Relaxed structures: Fm-3m Ir(111) on P-3m1 Mg3Sb2(0001)

3 cells of Ir(111) on 1 of Mg3Sb2(0001), with [11-2] along [11-20]; the film is strained by −2.9% and −2.9% in the plane and +1.6% along its normal. The learned potential PET-MAD placed the film on the substrate, for up to three pairs of terminations. DFT then relaxed up to 6 Å on each side of the interface, with the rest of the substrate held and the rest of the film rigid, and the same atoms of each slab alone.

The interface (18 Ir, 12 Mg and 8 Sb atoms), relaxed in r2SCAN+rVV10:
38
Lattice="4.5591 0 0 -2.2795 3.9483 0 0 0 53.76" pbc="T T F"
Mg 2.278 1.322 6.916
Sb -0.002 2.638 7.628
Mg 0.008 0.003 9.364
Sb 2.28 1.315 10.953
Mg 0 2.632 11.958
Mg 2.28 1.316 13.876
Sb 0 2.632 14.881
Mg 0 0 16.519
Sb 2.28 1.316 18.156
Mg 0 2.632 19.162
Mg 2.28 1.316 21.079
Sb 0 2.632 22.085
Mg 0 0 23.722
Sb 2.28 1.316 25.359
Mg 0 2.632 26.365
Mg 2.28 1.316 28.282
Sb -0.007 2.654 29.268
Mg 2.257 3.166 31.092
Sb 2.242 0.538 32.554
Mg -0.033 1.803 33.402
Ir 2.269 1.394 35.173
Ir -0.014 0.099 35.747
Ir -0.005 2.758 35.785
Ir -0.798 1.407 37.907
Ir 1.508 2.703 37.92
Ir 1.494 0.104 37.96
Ir 3.025 0.091 40.167
Ir 0.731 1.417 40.177
Ir -1.537 2.732 40.173
Ir -0.024 0.092 42.42
Ir 2.256 1.408 42.42
Ir -0.024 2.724 42.42
Ir 1.499 0.09 44.65
Ir -0.781 1.406 44.65
Ir 1.499 2.722 44.65
Ir 3.016 0.089 46.856
Ir 0.737 1.405 46.856
Ir -1.543 2.721 46.856

The slab of P-3m1 Mg3Sb2(0001) alone (12 Mg and 8 Sb atoms), relaxed in r2SCAN+rVV10:
20
Lattice="4.5591 0 0 -2.2795 3.9483 0 0 0 40.32" pbc="T T F"
Mg 2.278 1.322 6.962
Sb -0.002 2.638 7.674
Mg 0.008 0.003 9.41
Sb 2.28 1.315 10.999
Mg 0 2.632 12.005
Mg 2.28 1.316 13.922
Sb 0 2.632 14.927
Mg 0 0 16.565
Sb 2.28 1.316 18.202
Mg 0 2.632 19.208
Mg 2.28 1.316 21.125
Sb 0 2.632 22.131
Mg 0 0 23.768
Sb 2.28 1.316 25.405
Mg 0 2.632 26.411
Mg 2.28 1.316 28.328
Sb -0.005 2.635 29.332
Mg 2.279 3.948 30.961
Sb 2.29 1.301 32.71
Mg 0.007 2.619 33.4

The strained slab of Fm-3m Ir(111) alone (18 Ir atoms), relaxed in r2SCAN+rVV10:
18
Lattice="4.5591 0 0 -2.2795 3.9483 0 0 0 25.6" pbc="T T F"
Ir -0.048 0.086 7.231
Ir 2.232 1.402 7.231
Ir -0.048 2.718 7.23
Ir 1.475 0.092 9.441
Ir -0.804 1.408 9.441
Ir 1.475 2.724 9.441
Ir 2.998 0.098 11.675
Ir 0.719 1.414 11.675
Ir -1.561 2.73 11.675
Ir -0.047 0.091 13.93
Ir 2.232 1.407 13.93
Ir -0.047 2.723 13.93
Ir 1.475 0.089 16.16
Ir -0.805 1.405 16.16
Ir 1.475 2.721 16.16
Ir 2.992 0.088 18.366
Ir 0.713 1.404 18.366
Ir -1.567 2.72 18.366
